Crystal record: KIn2CP (P4mm)

The formula and the starting structure were drawn at random, so another structure may well be more stable.

Structure relaxed by r2SCAN in the program VASP. Also run on that structure: PBEsol+SOC (GPAW). Relaxed separately: PBE (VASP) and the machine-learned potential MACE-MPA-0.

Computing times, on virtual CPUs of a shared server
Method | k-points | One run
r2SCAN (VASP) | 9×9×6 | not given
r2SCAN (GPAW) | 9×9×6 | 1.8 min on 8 CPUs
PBE (VASP) | 9×9×6 | not given
LAK (VASP) | 9×9×6 | not given
MACE-MPA-0 | n/a | under 1 s on 1 CPU
One run is the wall time to compute the 5-atom cell from scratch, at fixed geometry with those k-points, plus any analysis of its bands, orbitals and charges, which differs between methods.

The density of states is a broadened average over interpolated bands, and can be 20% or more from the value at the Fermi level itself. The orbitals' densities at the program's own Fermi level add up to more than the r2SCAN density of states. Two such values in three are over 10% too low, and some by half. The formation energy's elemental references include diamond-cubic C and orthorhombic P.

data_KIn2CP
_symmetry_space_group_name_H-M 'P4mm'
_symmetry_Int_Tables_number 99
_cell_length_a 4.305
_cell_length_b 4.305
_cell_length_c 6.898
_cell_angle_alpha 90
_cell_angle_beta 90
_cell_angle_gamma 90
loop_
_atom_site_label
_atom_site_fract_x
_atom_site_fract_y
_atom_site_fract_z
C1 0.5 0.5 0.3286
P1 0 0 0.684
K1 0.5 0.5 0.9105
In1 0 0.5 0.4472

Formation energy (eV/atom): r2SCAN gives 0.341, PBE gives 0.443, MACE-MPA-0 gives 0.393
Volume per atom (Å³): r2SCAN gives 25.57, PBE gives 26.30, MACE-MPA-0 gives 26.99
Density of states at E_F (states/eV per atom): r2SCAN gives 0.11, PBE gives 0.17, PBEsol+SOC gives 0.18
Highest phonon at Γ (cm⁻¹): PBE gives 362, MACE-MPA-0 gives 280

It has no band gap in r2SCAN, and the states at the Fermi level are mainly C p and P p. Local-orbital LDA in the program CP2K disagrees on the highest TO phonon at Γ, giving 461 cm⁻¹.

At 0 K, PBE finds no imaginary vibration at the zone centre, though MACE-MPA-0 finds a vibration that is very soft or unstable. In r2SCAN it is unstable against its elements.